Relaxed structures: P63/mmc V2GaC(0001) on Pnma YF3(010)

11 cells of V2GaC(0001) on 3 of YF3(010), with [5-4-10] along [101]; the film is strained by +2.9% and −0.2% in the plane and −1.0% along its normal. The learned potential PET-MAD placed the film on the substrate, for up to three pairs of terminations. DFT then relaxed up to 6 Å on each side of the interface, with the rest of the substrate held and the rest of the film rigid, and the same atoms of each slab alone.

The interface (22 C, 108 F, 22 Ga, 44 V and 36 Y atoms), relaxed in r2SCAN+rVV10:
232
Lattice="4.3396 6.3697 0 -8.6792 6.3697 0 0 0 46.08" pbc="T T F"
F -0.599 1.006 6.979
F -1.571 4.191 6.979
F 2.769 4.191 6.979
F -4.939 7.376 6.979
F -0.599 7.376 6.979
F -1.571 10.561 6.979
Y -1.828 2.375 8.248
F -3.891 3.318 8.204
F 0.448 3.318 8.204
Y -4.68 5.559 8.247
Y -0.341 5.559 8.247
F -6.954 6.501 8.204
F -2.614 6.501 8.204
F 1.725 6.501 8.204
Y -6.168 8.745 8.248
Y -1.828 8.745 8.248
F -3.891 9.688 8.204
Y -4.68 11.929 8.247
F -0.55 1.052 9.564
F -1.62 4.237 9.565
F 2.72 4.237 9.565
F -4.889 7.422 9.564
F -0.55 7.422 9.564
F -1.62 10.607 9.565
F -2.689 2.14 10.399
F -3.819 5.327 10.399
F 0.52 5.327 10.399
F -7.028 8.51 10.399
F -2.689 8.51 10.399
F -3.819 11.697 10.399
Y 0.273 0.836 11.691
F -0.369 3.051 11.699
Y -2.446 4.021 11.691
Y 1.893 4.021 11.691
F -6.138 6.234 11.7
F -1.799 6.234 11.7
F 2.541 6.234 11.7
Y -4.067 7.206 11.691
Y 0.272 7.206 11.691
F -4.709 9.421 11.699
F -0.369 9.421 11.699
Y -2.447 10.391 11.691
F -2.68 2.127 12.979
F -3.829 5.311 12.979
F 0.511 5.311 12.979
F -7.02 8.496 12.979
F -2.68 8.496 12.979
F -3.829 11.681 12.979
F -0.511 1.058 13.841
F -1.659 4.243 13.841
F 2.68 4.243 13.841
F -4.85 7.428 13.841
F -0.511 7.428 13.841
F -1.659 10.613 13.841
Y -1.898 2.351 15.119
F -3.97 3.319 15.119
F 0.369 3.319 15.119
Y -4.611 5.535 15.119
Y -0.272 5.535 15.119
F -6.879 6.504 15.119
F -2.539 6.504 15.119
F 1.801 6.504 15.119
Y -6.238 8.72 15.119
Y -1.898 8.72 15.119
F -3.97 9.689 15.119
Y -4.611 11.905 15.119
F -0.511 1.058 16.396
F -1.659 4.243 16.396
F 2.68 4.243 16.396
F -4.85 7.428 16.396
F -0.511 7.428 16.396
F -1.659 10.613 16.396
F -2.68 2.127 17.259
F -3.829 5.311 17.259
F 0.511 5.311 17.259
F -7.02 8.496 17.259
F -2.68 8.496 17.259
F -3.829 11.681 17.259
Y 0.272 0.834 18.536
F -0.369 3.051 18.536
Y -2.441 4.019 18.536
Y 1.898 4.019 18.536
F -6.14 6.235 18.536
F -1.801 6.235 18.536
F 2.539 6.235 18.536
Y -4.068 7.204 18.536
Y 0.272 7.204 18.536
F -4.709 9.42 18.536
F -0.369 9.42 18.536
Y -2.441 10.389 18.536
F -2.68 2.127 19.814
F -3.829 5.311 19.814
F 0.511 5.311 19.814
F -7.02 8.496 19.814
F -2.68 8.496 19.814
F -3.829 11.681 19.814
F -0.511 1.058 20.676
F -1.659 4.243 20.676
F 2.68 4.243 20.676
F -4.85 7.428 20.676
F -0.511 7.428 20.676
F -1.659 10.613 20.676
F -3.958 3.332 21.923
Y -0.249 5.573 21.943
F -6.91 6.509 21.942
F 1.798 6.51 21.938
Y -4.632 11.9 21.942
Y -1.9 2.354 21.961
F 0.372 3.304 21.989
Y -4.59 5.521 21.953
F -2.538 6.523 21.957
Y -6.243 8.704 21.977
Y -1.896 8.729 21.959
F -3.997 9.688 21.96
F -1.639 4.303 23.142
F -4.882 7.353 23.237
F -0.481 7.485 23.213
F -1.639 10.623 23.243
F -0.585 0.995 23.274
F 2.614 4.249 23.256
F -2.787 8.527 24.047
F -2.699 2.279 24.117
F -3.77 5.283 24.135
F -6.992 8.387 24.149
F -3.845 11.66 24.068
F 0.441 5.363 24.156
F -0.325 2.859 25.154
Y -2.047 4.256 25.299
F -1.752 6.511 25.293
F -4.888 9.335 25.347
Y 0.243 0.728 25.419
Y 1.783 3.97 25.392
Y -4.098 7.165 25.371
Y -2.517 10.344 25.351
F -6.175 6.227 25.529
Y 0.329 7.382 25.473
F -0.566 9.401 25.485
F 2.384 6.253 25.556
F -0.109 4.819 26.492
F -3.982 11.501 26.523
F -2.646 2.6 26.571
F -3.47 5.327 26.649
F -2.896 8.529 26.604
F -7.198 8.523 26.869
V 0.213 1.618 28.65
V -2.577 2.688 28.615
V -0.188 4.57 28.59
V -2.991 5.639 28.627
V 2.155 6.211 28.635
V -3.346 8.525 28.61
V -3.747 11.44 28.581
V -5.729 6.761 28.665
V -6.151 9.655 28.653
V -1.02 10.216 28.702
V -0.587 7.373 28.766
C -1.5 1.406 29.645
C 0.84 3.175 29.644
C -1.904 4.282 29.616
C 3.226 4.851 29.621
C -7.451 6.615 29.646
C -4.674 5.431 29.651
C 0.481 6.022 29.712
C -2.335 7.18 29.675
C -5.051 8.325 29.659
C 0.101 8.922 29.714
C -2.715 10.079 29.668
V -0.844 2.956 30.738
V 3.88 6.403 30.738
V -4.408 9.892 30.737
V -3.597 4.106 30.763
V 1.525 4.677 30.763
V -6.389 5.27 30.76
V -1.254 5.818 30.77
V -4.011 6.988 30.76
V 1.158 7.573 30.793
V -6.768 8.149 30.781
V -1.652 8.729 30.792
Ga 0.194 1.606 32.834
Ga -2.544 2.777 32.844
Ga -5.321 3.933 32.842
Ga -0.187 4.497 32.841
Ga -2.949 5.661 32.845
Ga 2.192 6.234 32.847
Ga -5.72 6.817 32.844
Ga -0.582 7.396 32.846
Ga -3.356 8.558 32.841
Ga -6.101 9.712 32.839
Ga -3.749 11.452 32.836
V -0.849 2.94 34.901
V -3.611 4.098 34.901
V 1.518 4.678 34.901
V -6.373 5.257 34.901
V -1.244 5.836 34.901
V 3.885 6.415 34.901
V -4.006 6.994 34.901
V 1.123 7.573 34.901
V -6.767 8.152 34.901
V -1.638 8.731 34.901
V -4.4 9.889 34.901
C -1.509 1.392 35.985
C 0.858 3.129 35.985
C -1.904 4.287 35.985
C 3.225 4.866 35.985
C -4.665 5.446 35.985
C 0.463 6.025 35.985
C -7.427 6.604 35.985
C -2.299 7.183 35.985
C -5.06 8.341 35.985
C 0.069 8.92 35.985
C -2.693 10.078 35.985
V 0.199 1.58 37.067
V -2.562 2.738 37.067
V -0.195 4.475 37.067
V -2.957 5.633 37.067
V 2.172 6.212 37.067
V -5.718 6.791 37.067
V -0.59 7.37 37.067
V -3.351 8.528 37.067
V -6.113 9.687 37.067
V -0.984 10.266 37.067
V -3.746 11.424 37.067
Ga -0.849 2.928 39.13
Ga -3.61 4.086 39.13
Ga 1.518 4.665 39.13
Ga -6.372 5.244 39.13
Ga -1.243 5.823 39.13
Ga 3.885 6.402 39.13
Ga -4.005 6.982 39.13
Ga 1.124 7.561 39.13
Ga -6.766 8.14 39.13
Ga -1.638 8.719 39.13
Ga -4.399 9.877 39.13

The strained slab of P63/mmc V2GaC(0001) alone (22 C, 22 Ga and 44 V atoms), relaxed in r2SCAN+rVV10:
88
Lattice="4.3396 6.3697 0 -8.6792 6.3697 0 0 0 24" pbc="T T F"
V 0.184 1.594 6.754
V -2.577 2.752 6.754
V -0.21 4.49 6.754
V -2.972 5.648 6.754
V 2.157 6.227 6.754
V -5.733 6.806 6.754
V -0.605 7.385 6.754
V -3.366 8.543 6.754
V -6.128 9.701 6.754
V -0.999 10.28 6.754
V -3.761 11.438 6.754
C -1.519 1.408 7.762
C 0.848 3.145 7.762
C -1.914 4.303 7.762
C 3.215 4.882 7.762
C -4.675 5.462 7.762
C 0.453 6.041 7.762
C -7.437 6.62 7.762
C -2.308 7.199 7.762
C -5.07 8.357 7.762
C 0.059 8.936 7.762
C -2.703 10.094 7.762
V -0.857 2.955 8.88
V -3.619 4.113 8.88
V 1.51 4.692 8.88
V -6.38 5.271 8.88
V -1.252 5.85 8.88
V 3.877 6.429 8.88
V -4.013 7.008 8.88
V 1.115 7.587 8.88
V -6.775 8.166 8.88
V -1.646 8.746 8.88
V -4.408 9.904 8.88
Ga 0.198 1.622 10.958
Ga -2.564 2.78 10.958
Ga -5.325 3.939 10.958
Ga -0.197 4.518 10.958
Ga -2.958 5.676 10.958
Ga 2.17 6.255 10.958
Ga -5.72 6.834 10.958
Ga -0.591 7.413 10.958
Ga -3.353 8.571 10.958
Ga -6.114 9.729 10.958
Ga -3.747 11.466 10.958
V -0.858 2.955 13.019
V -3.62 4.113 13.019
V 1.509 4.692 13.019
V -6.381 5.271 13.019
V -1.253 5.85 13.019
V 3.876 6.429 13.019
V -4.014 7.008 13.019
V 1.114 7.587 13.019
V -6.776 8.166 13.019
V -1.647 8.745 13.019
V -4.409 9.904 13.019
C -1.518 1.406 14.103
C 0.849 3.144 14.103
C -1.913 4.302 14.103
C 3.216 4.881 14.103
C -4.674 5.46 14.103
C 0.454 6.039 14.103
C -7.436 6.618 14.103
C -2.307 7.197 14.103
C -5.069 8.355 14.103
C 0.06 8.934 14.103
C -2.702 10.092 14.103
V 0.191 1.594 15.185
V -2.571 2.752 15.185
V -0.204 4.489 15.185
V -2.965 5.647 15.185
V 2.163 6.226 15.185
V -5.727 6.806 15.185
V -0.598 7.385 15.185
V -3.36 8.543 15.185
V -6.121 9.701 15.185
V -0.993 10.28 15.185
V -3.754 11.438 15.185
Ga -0.857 2.942 17.249
Ga -3.619 4.101 17.249
Ga 1.51 4.68 17.249
Ga -6.381 5.259 17.249
Ga -1.252 5.838 17.249
Ga 3.877 6.417 17.249
Ga -4.013 6.996 17.249
Ga 1.115 7.575 17.249
Ga -6.775 8.154 17.249
Ga -1.646 8.733 17.249
Ga -4.408 9.891 17.249

The interface (22 C, 108 F, 22 Ga, 44 V and 36 Y atoms), relaxed in r2SCAN+rVV10:
232
Lattice="4.3396 6.3697 0 -8.6792 6.3697 0 0 0 46.08" pbc="T T F"
F -0.599 1.006 6.917
F -1.571 4.191 6.917
F 2.769 4.191 6.917
F -4.939 7.376 6.917
F -0.599 7.376 6.917
F -1.571 10.561 6.917
F -3.891 3.318 8.142
F 0.448 3.318 8.142
F -6.954 6.501 8.142
F -2.614 6.501 8.142
F 1.725 6.501 8.142
F -3.891 9.688 8.142
Y -1.828 2.375 8.186
Y -4.68 5.559 8.185
Y -0.341 5.559 8.185
Y -6.168 8.745 8.186
Y -1.828 8.745 8.186
Y -4.68 11.929 8.185
F -0.55 1.052 9.502
F -1.62 4.237 9.503
F 2.72 4.237 9.503
F -4.889 7.422 9.502
F -0.55 7.422 9.502
F -1.62 10.607 9.503
F -2.689 2.14 10.336
F -3.819 5.327 10.336
F 0.52 5.327 10.336
F -7.028 8.51 10.336
F -2.689 8.51 10.336
F -3.819 11.697 10.336
Y 0.273 0.836 11.628
F -0.369 3.051 11.637
Y -2.446 4.021 11.629
Y 1.893 4.021 11.629
F -6.138 6.234 11.638
F -1.799 6.234 11.638
F 2.541 6.234 11.638
Y -4.067 7.206 11.628
Y 0.272 7.206 11.628
F -4.709 9.421 11.637
F -0.369 9.421 11.637
Y -2.447 10.391 11.629
F -2.68 2.127 12.917
F -3.829 5.311 12.917
F 0.511 5.311 12.917
F -7.02 8.496 12.917
F -2.68 8.496 12.917
F -3.829 11.681 12.917
F -0.511 1.058 13.779
F -1.659 4.243 13.779
F 2.68 4.243 13.779
F -4.85 7.428 13.779
F -0.511 7.428 13.779
F -1.659 10.613 13.779
Y -1.898 2.351 15.057
F -3.97 3.319 15.057
F 0.369 3.319 15.057
Y -4.611 5.535 15.057
Y -0.272 5.535 15.057
F -6.879 6.504 15.057
F -2.539 6.504 15.057
F 1.801 6.504 15.057
Y -6.238 8.72 15.057
Y -1.898 8.72 15.057
F -3.97 9.689 15.057
Y -4.611 11.905 15.057
F -0.511 1.058 16.334
F -1.659 4.243 16.334
F 2.68 4.243 16.334
F -4.85 7.428 16.334
F -0.511 7.428 16.334
F -1.659 10.613 16.334
F -2.68 2.127 17.197
F -3.829 5.311 17.197
F 0.511 5.311 17.197
F -7.02 8.496 17.197
F -2.68 8.496 17.197
F -3.829 11.681 17.197
Y 0.272 0.834 18.474
F -0.369 3.051 18.474
Y -2.441 4.019 18.474
Y 1.898 4.019 18.474
F -6.14 6.235 18.474
F -1.801 6.235 18.474
F 2.539 6.235 18.474
Y -4.068 7.204 18.474
Y 0.272 7.204 18.474
F -4.709 9.42 18.474
F -0.369 9.42 18.474
Y -2.441 10.389 18.474
F -2.68 2.127 19.752
F -3.829 5.311 19.752
F 0.511 5.311 19.752
F -7.02 8.496 19.752
F -2.68 8.496 19.752
F -3.829 11.681 19.752
F -0.511 1.058 20.614
F -1.659 4.243 20.614
F 2.68 4.243 20.614
F -4.85 7.428 20.614
F -0.511 7.428 20.614
F -1.659 10.613 20.614
Y -1.904 2.357 21.91
F -3.952 3.337 21.884
F 0.352 3.321 21.885
Y -4.604 5.52 21.898
Y -0.247 5.562 21.885
F -6.896 6.494 21.88
F -2.537 6.514 21.912
F 1.793 6.52 21.88
Y -6.241 8.724 21.877
Y -1.897 8.719 21.902
F -3.989 9.692 21.904
Y -4.625 11.906 21.893
F -1.646 4.294 23.108
F -0.597 1.013 23.218
F 2.61 4.28 23.171
F -4.877 7.375 23.163
F -0.439 7.487 23.15
F -1.649 10.595 23.176
F -7.051 8.439 23.916
F -2.783 8.497 24.006
F -3.855 11.671 24.041
F -3.775 5.302 24.122
F 0.435 5.333 24.111
F -2.666 2.294 24.156
F -0.29 2.918 25.224
F -1.769 6.533 25.189
F -4.77 9.472 25.184
Y 0.3 0.769 25.337
Y 1.833 3.944 25.338
Y -2.058 4.298 25.274
F -6.107 6.062 25.282
Y -4.197 7.212 25.292
Y -2.51 10.314 25.304
Y 0.31 7.332 25.401
F -0.577 9.33 25.376
F 2.417 6.252 25.496
F -6.76 8.284 26.286
F -0.127 5.011 26.497
F -3.861 11.609 26.626
F -2.644 2.715 26.703
F -3.39 5.514 26.705
F -3.051 8.557 26.692
Ga 2.427 3.712 28.546
Ga -0.568 7.532 28.5
Ga 0.005 1.654 28.597
Ga -5.52 4.162 28.59
Ga -2.664 2.823 28.732
Ga -0.182 4.607 28.692
Ga -3.058 5.797 28.739
Ga 2.144 6.378 28.722
Ga -5.701 6.925 28.696
Ga -3.432 8.628 28.733
Ga -3.818 11.645 28.722
V 0.796 3.282 30.701
V -1.956 4.463 30.658
V 0.416 6.186 30.727
V -7.479 6.785 30.705
V -2.351 7.361 30.676
V -5.153 8.55 30.7
V -0.022 9.108 30.698
V -2.777 10.258 30.708
V -1.585 1.56 30.769
V 3.171 5.072 30.759
V -4.738 5.605 30.769
C -0.915 3.124 31.798
C -3.659 4.271 31.798
C 1.453 4.85 31.814
C -6.443 5.433 31.821
C -1.307 6.003 31.785
C 3.826 6.601 31.841
C -4.069 7.18 31.785
C 1.046 7.753 31.811
C -6.825 8.328 31.807
C -1.711 8.913 31.792
C -4.467 10.072 31.812
V 0.152 1.771 32.901
V -2.628 2.939 32.891
V -5.384 4.081 32.901
V -0.257 4.656 32.893
V -3.001 5.825 32.886
V 2.103 6.404 32.922
V -5.767 6.989 32.9
V -0.653 7.56 32.883
V -3.411 8.712 32.883
V -6.17 9.879 32.898
V -3.795 11.613 32.907
Ga -1.561 1.595 34.959
Ga 0.806 3.332 34.959
Ga -1.956 4.49 34.959
Ga 3.173 5.069 34.959
Ga -4.717 5.649 34.959
Ga 0.411 6.228 34.959
Ga -7.479 6.807 34.959
Ga -2.35 7.386 34.959
Ga -5.112 8.544 34.959
Ga 0.017 9.123 34.959
Ga -2.745 10.281 34.959
V 0.147 1.784 37.047
V -2.615 2.942 37.047
V -5.377 4.1 37.047
V -0.248 4.679 37.047
V -3.009 5.838 37.047
V 2.119 6.417 37.047
V -5.771 6.996 37.047
V -0.642 7.575 37.047
V -3.404 8.733 37.047
V -6.166 9.891 37.047
V -3.798 11.628 37.047
C -0.906 3.131 38.132
C -3.668 4.29 38.132
C 1.461 4.869 38.132
C -6.43 5.448 38.132
C -1.301 6.027 38.132
C 3.828 6.606 38.132
C -4.063 7.185 38.132
C 1.066 7.764 38.132
C -6.824 8.343 38.132
C -1.696 8.922 38.132
C -4.457 10.08 38.132
V -1.567 1.583 39.146
V 0.8 3.32 39.146
V -1.961 4.478 39.146
V 3.167 5.057 39.146
V -4.723 5.636 39.146
V 0.406 6.215 39.146
V -7.484 6.794 39.146
V -2.356 7.373 39.146
V -5.117 8.531 39.146
V 0.011 9.11 39.146
V -2.75 10.269 39.146

The strained slab of P63/mmc V2GaC(0001) alone (22 C, 22 Ga and 44 V atoms), relaxed in r2SCAN+rVV10:
88
Lattice="4.3396 6.3697 0 -8.6792 6.3697 0 0 0 24" pbc="T T F"
Ga 0.102 1.754 6.75
Ga -2.659 2.912 6.75
Ga -5.421 4.071 6.75
Ga -0.292 4.649 6.75
Ga -3.054 5.808 6.75
Ga 2.075 6.387 6.75
Ga -5.815 6.966 6.75
Ga -0.687 7.545 6.75
Ga -3.448 8.703 6.75
Ga -6.21 9.861 6.75
Ga -3.843 11.598 6.75
V -1.612 1.581 8.825
V 0.755 3.318 8.825
V -2.006 4.476 8.825
V 3.122 5.056 8.825
V -4.768 5.635 8.825
V 0.361 6.214 8.825
V -7.529 6.793 8.825
V -2.401 7.372 8.825
V -5.162 8.53 8.825
V -0.034 9.109 8.825
V -2.795 10.267 8.825
C -0.946 3.13 9.915
C -3.707 4.288 9.915
C 1.421 4.867 9.915
C -6.469 5.446 9.915
C -1.34 6.025 9.915
C 3.788 6.604 9.915
C -4.102 7.184 9.915
C 1.027 7.762 9.915
C -6.863 8.342 9.915
C -1.735 8.921 9.915
C -4.496 10.079 9.915
V 0.112 1.78 11.001
V -2.65 2.938 11.001
V -5.411 4.096 11.001
V -0.283 4.676 11.001
V -3.044 5.834 11.001
V 2.084 6.413 11.001
V -5.806 6.992 11.001
V -0.677 7.571 11.001
V -3.439 8.729 11.001
V -6.2 9.887 11.001
V -3.833 11.624 11.001
Ga -1.597 1.597 13.06
Ga 0.77 3.334 13.06
Ga -1.991 4.492 13.06
Ga 3.137 5.071 13.06
Ga -4.753 5.651 13.06
Ga 0.376 6.229 13.06
Ga -7.514 6.809 13.06
Ga -2.386 7.388 13.06
Ga -5.147 8.546 13.06
Ga -0.019 9.125 13.06
Ga -2.78 10.283 13.06
V 0.111 1.786 15.148
V -2.651 2.944 15.148
V -5.412 4.102 15.148
V -0.284 4.681 15.148
V -3.045 5.84 15.148
V 2.083 6.419 15.148
V -5.807 6.998 15.148
V -0.678 7.577 15.148
V -3.44 8.735 15.148
V -6.201 9.893 15.148
V -3.834 11.63 15.148
C -0.942 3.133 16.233
C -3.704 4.292 16.233
C 1.425 4.87 16.233
C -6.465 5.45 16.233
C -1.337 6.029 16.233
C 3.792 6.608 16.233
C -4.098 7.187 16.233
C 1.03 7.766 16.233
C -6.86 8.345 16.233
C -1.731 8.924 16.233
C -4.493 10.082 16.233
V -1.602 1.585 17.247
V 0.765 3.322 17.247
V -1.997 4.48 17.247
V 3.132 5.059 17.247
V -4.758 5.638 17.247
V 0.37 6.217 17.247
V -7.52 6.796 17.247
V -2.391 7.375 17.247
V -5.153 8.533 17.247
V -0.024 9.112 17.247
V -2.786 10.27 17.247
